Relaxed structures: monolayer ZrS3 on PtTe2

The learned potential PET-MAD placed the sheet on the contact. DFT then relaxed the sheet and the contact's outer planes.

The sheet on a slab of the contact (Pt16S36Te32Zr12), relaxed in r2SCAN+rVV10:
96
Lattice="7.2693 0 0 0 15.4644 0 0 0 31.4838" pbc="T T F"
Te 4.846 0 7.196
Te 1.212 1.933 7.196
Te 4.846 3.866 7.196
Te 1.212 5.799 7.196
Te 4.846 7.732 7.196
Te 1.212 9.665 7.196
Te 4.846 11.598 7.196
Te 1.212 13.531 7.196
Pt 2.423 0 8.592
Pt 6.058 1.933 8.592
Pt 2.423 3.866 8.592
Pt 6.058 5.799 8.592
Pt 2.423 7.732 8.592
Pt 6.058 9.665 8.592
Pt 2.423 11.598 8.592
Pt 6.058 13.531 8.592
Te 0 0 9.945
Te 3.635 1.933 9.945
Te 0 3.866 9.945
Te 3.635 5.799 9.945
Te 0 7.732 9.945
Te 3.635 9.665 9.945
Te 0 11.598 9.945
Te 3.635 13.531 9.945
Te 5.082 0.003 12.563
Te 1.445 1.931 12.563
Te 5.084 3.863 12.558
Te 1.449 5.803 12.558
Te 5.079 7.735 12.563
Te 1.448 9.662 12.562
Te 5.082 11.597 12.559
Te 1.448 13.534 12.559
Pt 2.703 0 13.913
Pt 6.341 1.934 13.914
Pt 2.705 3.867 13.902
Pt 6.339 5.799 13.903
Pt 2.706 7.732 13.915
Pt 6.338 9.666 13.912
Pt 2.706 11.599 13.904
Pt 6.34 13.531 13.905
Te 3.965 1.938 15.29
Te 0.338 3.873 15.296
Te 3.972 5.792 15.297
Te 0.33 7.729 15.291
Te 3.967 9.672 15.308
Te 0.337 11.601 15.29
Te 3.971 13.528 15.29
Te 0.332 15.459 15.308
S 2.188 1.253 18.499
S 5.822 1.252 18.501
S 2.201 3.324 18.504
S 5.811 3.322 18.5
S 2.176 6.406 18.5
S 5.835 6.405 18.504
S 2.186 8.477 18.5
S 5.824 8.476 18.5
S 2.2 11.56 18.504
S 5.811 11.562 18.498
S 2.177 13.63 18.498
S 5.834 13.633 18.503
Zr 0.372 2.29 20.077
Zr 4.006 2.284 20.087
Zr 0.371 7.445 20.087
Zr 4.007 7.439 20.077
Zr 0.372 12.591 20.081
Zr 4.007 12.603 20.082
S 0.373 4.865 20.969
S 4.008 4.864 20.969
S 0.373 10.019 20.968
S 4.008 10.019 20.967
S 0.373 15.174 20.967
S 4.007 15.174 20.968
S 2.187 2.287 21.946
S 5.828 2.287 21.945
S 2.193 7.442 21.945
S 5.821 7.442 21.946
S 2.19 12.597 21.945
S 5.825 12.597 21.945
Zr 2.191 4.864 22.842
Zr 5.825 4.864 22.842
Zr 2.191 10.019 22.841
Zr 5.824 10.019 22.841
Zr 2.19 15.174 22.841
Zr 5.826 15.174 22.841
S 0.373 0.744 24.411
S 4.008 0.745 24.409
S 0.373 3.83 24.412
S 4.008 3.828 24.41
S 0.373 5.901 24.41
S 4.008 5.898 24.412
S 0.373 8.984 24.409
S 4.008 8.985 24.411
S 0.373 11.054 24.411
S 4.008 11.055 24.41
S 0.373 14.138 24.41
S 4.008 14.139 24.41
